Relaxed structures: P4/nmm WO3(001) on Fd-3m MgIn2S4(100)

2 cells of WO3(001) on 1 of MgIn2S4(100), with [110] along [011]; the film is strained by +1.5% and +1.5% in the plane and −2.1% along its normal. The learned potential PET-MAD placed the film on the substrate, for up to three pairs of terminations. DFT then relaxed up to 6 Å on each side of the interface, with the rest of the substrate held and the rest of the film rigid, and the same atoms of each slab alone.

The interface (14 In, 7 Mg, 72 O, 28 S and 24 W atoms), relaxed in r2SCAN+rVV10:
145
Lattice="7.6116 0 0 0 7.6116 0 0 0 56" pbc="T T F"
S 5.643 0.516 6.599
S 2.024 3.241 7.046
In 3.841 1.773 7.371
Mg 6.57 0.063 8.737
In 1.961 3.844 9.488
S 3.935 5.583 9.489
S 7.596 5.63 9.743
S 3.897 1.944 9.905
S 7.507 2.088 9.851
In 5.653 3.881 10.103
Mg 3.842 7.392 11.145
S 1.859 3.844 12.233
In 0.074 1.936 12.434
In 0.106 5.737 12.428
S 1.84 0.024 12.515
S 5.882 7.595 12.509
S 5.902 3.853 12.579
Mg 3.806 3.806 13.786
In 1.903 0 15.131
In 5.709 0 15.131
S 0 1.8 15.058
S 0 5.811 15.058
S 3.806 1.8 15.204
S 3.806 5.811 15.204
Mg 0 3.806 16.477
S 2.006 0 17.75
S 5.606 0 17.75
In 3.806 1.903 17.822
In 3.806 5.709 17.822
S 2.006 3.806 17.895
S 5.606 3.806 17.895
Mg 0 0 19.168
S 3.832 2.043 20.444
S 7.558 2.055 20.482
In 1.897 3.82 20.52
In 5.678 3.885 20.534
S 3.795 5.641 20.463
S 7.608 5.609 20.609
Mg 4.045 0.049 21.874
S 1.818 0.042 22.997
In 7.471 1.846 22.998
S 1.731 3.698 23.126
S 5.77 3.815 23.244
In 7.596 5.683 23.282
S 5.912 7.57 23.478
Mg 3.643 3.896 24.767
In 2.177 0.161 25.442
S 4.052 1.667 25.784
S 1.005 5.64 25.753
O 4.182 5.22 26.149
O 0.639 1.492 26.215
W 4.464 5.258 27.905
O 6.15 1.546 28.013
W 0.319 1.767 27.953
O 0.394 3.569 28.013
O 6.256 5.503 27.961
O 4.185 7.28 28.069
O 4.406 3.481 28.18
W 4.126 1.462 28.332
O 2.345 1.682 28.292
O 2.44 5.348 28.274
W 0.655 5.568 28.345
O 0.581 7.364 28.258
O 0.44 1.665 30.023
O 4.39 5.433 30.007
O 4.369 1.57 30.09
O 0.434 5.37 30.097
W 0.633 1.566 31.79
W 4.454 5.366 31.775
O 2.429 1.646 31.962
O 6.239 1.583 31.993
O 0.479 3.504 31.996
O 4.344 3.512 31.974
O 2.433 5.389 31.993
O 6.234 5.452 31.962
O 0.538 7.318 31.974
O 4.285 7.31 31.996
W 4.446 1.561 32.175
W 0.64 5.367 32.175
O 0.518 1.605 33.862
O 4.327 1.604 33.949
O 0.521 5.41 33.949
O 4.324 5.41 33.862
W 0.639 1.566 35.631
W 4.444 5.372 35.631
O 2.429 1.646 35.801
O 6.239 1.583 35.832
O 0.479 3.504 35.835
O 4.344 3.512 35.813
O 2.433 5.389 35.832
O 6.234 5.452 35.801
O 0.538 7.318 35.813
O 4.285 7.31 35.835
W 4.446 1.561 36.014
W 0.64 5.367 36.014
O 0.518 1.605 37.701
O 4.324 5.41 37.701
O 4.327 1.604 37.788
O 0.521 5.41 37.788
W 0.639 1.566 39.47
W 4.444 5.372 39.47
O 2.429 1.646 39.64
O 6.234 5.452 39.64
O 6.239 1.583 39.671
O 0.479 3.504 39.674
O 4.344 3.512 39.652
O 2.433 5.389 39.671
O 0.538 7.318 39.652
O 4.285 7.31 39.674
W 4.446 1.561 39.853
W 0.64 5.367 39.853
O 0.518 1.605 41.54
O 4.324 5.41 41.54
O 4.327 1.604 41.627
O 0.521 5.41 41.627
W 0.639 1.566 43.309
W 4.444 5.372 43.309
O 2.429 1.646 43.479
O 6.239 1.583 43.51
O 0.479 3.504 43.513
O 4.344 3.512 43.491
O 2.433 5.389 43.51
O 6.234 5.452 43.479
O 0.538 7.318 43.491
O 4.285 7.31 43.513
W 4.446 1.561 43.692
W 0.64 5.367 43.692
O 0.498 1.615 45.405
O 4.304 5.421 45.405
O 4.323 1.615 45.463
O 0.517 5.421 45.463
W 0.56 1.562 47.129
W 4.366 5.368 47.129
O 2.355 1.638 47.471
O 6.247 1.634 47.537
O 0.483 3.486 47.535
O 4.288 3.573 47.479
O 2.441 5.44 47.537
O 6.161 5.444 47.471
O 4.288 7.291 47.535
O 0.483 7.378 47.479
W 4.381 1.546 47.726
W 0.576 5.352 47.726
O 4.276 1.643 49.407
O 0.471 5.448 49.407

The strained slab of P4/nmm WO3(001) alone (72 O and 24 W atoms), relaxed in r2SCAN+rVV10:
96
Lattice="7.6116 0 0 0 7.6116 0 0 0 38.4" pbc="T T F"
O 0.55 1.601 7.545
O 4.354 5.41 7.55
W 0.655 1.498 9.226
W 4.255 5.51 9.23
O 2.517 1.589 9.425
O 2.391 5.42 9.433
O 0.563 7.248 9.429
O 4.346 7.372 9.433
O 6.237 1.595 9.495
O 0.56 3.526 9.495
O 4.349 3.483 9.497
O 6.283 5.415 9.495
W 4.442 1.685 9.832
W 0.468 5.322 9.832
O 0.568 1.589 11.477
O 4.354 5.414 11.48
O 4.377 1.62 11.56
O 0.532 5.387 11.561
W 0.675 1.547 13.236
W 4.481 5.353 13.238
O 2.464 1.635 13.453
O 6.274 1.572 13.484
O 0.514 3.493 13.487
O 4.379 3.501 13.465
O 2.468 5.378 13.484
O 6.27 5.44 13.453
O 0.573 7.307 13.465
O 4.32 7.298 13.487
W 4.481 1.55 13.666
W 0.675 5.356 13.666
O 0.553 1.593 15.352
O 4.362 1.593 15.44
O 0.556 5.398 15.44
O 4.359 5.399 15.352
W 0.674 1.554 17.122
W 4.48 5.36 17.122
O 2.464 1.635 17.292
O 6.274 1.572 17.323
O 0.514 3.493 17.326
O 4.379 3.501 17.304
O 2.468 5.378 17.323
O 6.27 5.44 17.292
O 0.573 7.307 17.304
O 4.32 7.298 17.326
W 4.481 1.55 17.505
W 0.675 5.356 17.505
O 0.553 1.593 19.192
O 4.359 5.399 19.192
O 4.362 1.593 19.279
O 0.556 5.398 19.279
W 0.674 1.554 20.961
W 4.48 5.36 20.961
O 2.464 1.635 21.131
O 4.379 3.501 21.143
O 6.27 5.44 21.131
O 0.573 7.307 21.143
O 6.274 1.572 21.162
O 0.514 3.493 21.165
O 2.468 5.378 21.162
O 4.32 7.298 21.165
W 4.481 1.55 21.344
W 0.675 5.356 21.344
O 0.553 1.593 23.03
O 4.359 5.399 23.03
O 4.362 1.593 23.118
O 0.556 5.398 23.118
W 0.674 1.554 24.8
W 4.48 5.36 24.8
O 2.464 1.635 24.97
O 6.274 1.572 25
O 0.514 3.493 25.003
O 4.379 3.501 24.982
O 2.468 5.378 25
O 6.27 5.44 24.97
O 0.573 7.307 24.982
O 4.32 7.298 25.003
W 4.481 1.55 25.183
W 0.675 5.356 25.183
O 0.533 1.604 26.896
O 4.339 5.41 26.896
O 4.358 1.603 26.954
O 0.552 5.409 26.954
W 0.595 1.55 28.62
W 4.401 5.356 28.62
O 2.39 1.627 28.962
O 6.282 1.623 29.028
O 0.518 3.474 29.026
O 4.324 3.561 28.97
O 2.476 5.429 29.028
O 6.196 5.433 28.962
O 4.324 7.28 29.026
O 0.518 7.367 28.97
W 4.417 1.535 29.216
W 0.611 5.341 29.216
O 4.312 1.631 30.898
O 0.506 5.437 30.898
